Relaxed surfaces of Er2Pd2Pt4B (P4/mmm)

Miller indices refer to the conventional cell with roughly a = 4.3 Å, c = 8.0 Å. A slab's termination, or an adsorbate's site, needn't be the most stable one. Unless it was free, the lattice is the bulk crystal's, which may come from another functional.

A (001) slab (1 B, 2 Er, 2 Pd and 4 Pt atoms), relaxed in RPBE with the first 4 atoms held:
9
Lattice="4.3067 0 0 0 4.3067 0 0 0 21.347" pbc="T T F"
Er 0 0 6.38
Pt 2.153 2.153 6.563
Pt 2.153 0 8.377
Pt 0 2.153 8.377
Er 0 0 10.34
Pt 2.153 2.153 10.356
Pd 2.153 0 12.35
Pd 0 2.153 12.35
B 2.153 2.153 12.459

A (001) slab with CO added as an adsorbate (2 B, 1 C, 4 Er, 1 O, 4 Pd and 8 Pt atoms), relaxed in RPBE with the first 10 atoms held:
20
Lattice="4.3067 4.3067 0 -4.3067 4.3067 0 0 0 21.347" pbc="T T F"
B -2.153 2.153 6.384
B 2.153 2.153 6.384
Pd 0 2.153 6.503
Pd -2.153 4.307 6.503
Pd 2.153 4.307 6.503
Pd 0 6.46 6.503
Er 0 0 8.528
Pt -2.153 2.153 8.483
Pt 2.153 2.153 8.483
Er 0 4.307 8.528
Pt -0.05 2.153 10.506
Pt -2.153 4.257 10.506
Pt 2.153 4.356 10.506
Pt 0.049 6.46 10.506
Pt 2.153 2.153 12.219
Er 0 0 12.486
Pt -2.153 2.153 12.47
Er 0 4.307 12.486
C -2.153 2.153 14.327
O -2.154 2.153 15.5
